Relaxed crystal structures

TlY3F10 (Fm-3m), relaxed in r2SCAN:
{"group": "Fm-3m", "cell": {"a": 11.603}, "sites": [["Tl", "8c", 0.25, 0.25, 0.25], ["Y", "24e", 0.2404, 0, 0], ["F", "32f", 0.1104, 0.1104, 0.1104], ["F", "48i", 0.5, 0.3348, 0.3348]]}

RbY3F10 (Fm-3m), relaxed in r2SCAN:
{"group": "Fm-3m", "cell": {"a": 11.589}, "sites": [["Rb", "8c", 0.25, 0.25, 0.25], ["Y", "24e", 0.2401, 0, 0], ["F", "32f", 0.1107, 0.1107, 0.1107], ["F", "48i", 0.5, 0.3345, 0.3345]]}

LiYF4 (Ia-3d), relaxed in r2SCAN:
{"group": "Ia-3d", "cell": {"a": 12.193}, "sites": [["Y", "24c", 0.125, 0, 0.25], ["Li", "24d", 0.375, 0, 0.25], ["F", "96h", -0.0255, 0.0669, 0.1604]]}

LiYF4 (I-43d), relaxed in r2SCAN:
{"group": "I-43d", "cell": {"a": 9.741}, "sites": [["Y", "12a", 0.375, 0, 0.25], ["Li", "12b", 0.875, 0, 0.25], ["F", "48e", 0.3328, 0.1722, 0.1036]]}

Tl3YF6 (P21/c), relaxed in r2SCAN:
{"group": "P2_1/n", "cell": {"a": 6.311, "b": 6.969, "c": 9.278, "beta": 91.58}, "sites": [["Y", "2a", 0, 0, 0], ["Tl", "2d", 0, 0, 0.5], ["Tl", "4e", 0.5158, 0.9541, 0.2403], ["F", "4e", 0.1097, 0.0691, 0.2189], ["F", "4e", 0.7029, 0.154, 0.028], ["F", "4e", 0.1626, 0.2534, 0.9222]]}

Y4Cd3F18 (I-43m), relaxed in r2SCAN:
{"group": "I-43m", "cell": {"a": 8.481}, "sites": [["Y", "8c", 0.1866, 0.1866, 0.1866], ["Cd", "6b", 0, 0.5, 0.5], ["F", "12e", 0.2391, 0, 0], ["F", "24g", 0.1911, 0.1911, 0.4488]]}

Ca3Y4F18 (I-43m), relaxed in r2SCAN:
{"group": "I-43m", "cell": {"a": 8.532}, "sites": [["Y", "8c", 0.1842, 0.1842, 0.1842], ["Ca", "6b", 0, 0.5, 0.5], ["F", "12e", 0.2382, 0, 0], ["F", "24g", 0.191, 0.191, 0.4439]]}

Y4Hg3F18 (I-43m), relaxed in r2SCAN:
{"group": "I-43m", "cell": {"a": 8.531}, "sites": [["Y", "8c", 0.187, 0.187, 0.187], ["Hg", "6b", 0, 0.5, 0.5], ["F", "12e", 0.2358, 0, 0], ["F", "24g", 0.197, 0.197, 0.4486]]}

Y4Ag3F18 (I-43m), relaxed in r2SCAN:
{"group": "I-43m", "cell": {"a": 8.451}, "sites": [["Y", "8c", 0.1926, 0.1926, 0.1926], ["Ag", "6b", 0, 0.5, 0.5], ["F", "12e", 0.2503, 0, 0], ["F", "24g", 0.1979, 0.1979, 0.4549]]}

YBe2F7 (Pa-3), relaxed in PBEsol:
{"group": "Pa-3", "cell": {"a": 8.74}, "sites": [["Y", "4a", 0, 0, 0], ["Be", "8c", 0.3974, 0.3974, 0.3974], ["F", "4b", 0.5, 0.5, 0.5], ["F", "24d", 0.2273, 0.4224, 0.4413]]}

Pb3Y4F18 (I-43m), relaxed in r2SCAN:
{"group": "I-43m", "cell": {"a": 8.72}, "sites": [["Y", "8c", 0.1814, 0.1814, 0.1814], ["Pb", "6b", 0, 0.5, 0.5], ["F", "12e", 0.2249, 0, 0], ["F", "24g", 0.1997, 0.1997, 0.4378]]}

Pb3Y4F18 (P-421c), relaxed in r2SCAN:
{"group": "P-42_1c", "cell": {"a": 8.841, "c": 8.747}, "sites": [["Pb", "2a", 0, 0, 0], ["Pb", "4d", 0, 0.5, 0.0685], ["Y", "8e", 0.159, 0.1976, 0.326], ["F", "4c", 0, 0, 0.2769], ["F", "8e", 0.0168, 0.7722, 0.5078], ["F", "8e", 0.0563, 0.3385, 0.8042], ["F", "8e", 0.0899, 0.7247, 0.2002], ["F", "8e", 0.1757, 0.2151, 0.071]]}

Y4Cd3F18 (I-43m), relaxed in PBEsol:
{"group": "I-43m", "cell": {"a": 8.462}, "sites": [["Y", "8c", 0.1864, 0.1864, 0.1864], ["Cd", "6b", 0, 0.5, 0.5], ["F", "12e", 0.2384, 0, 0], ["F", "24g", 0.1906, 0.1906, 0.4472]]}
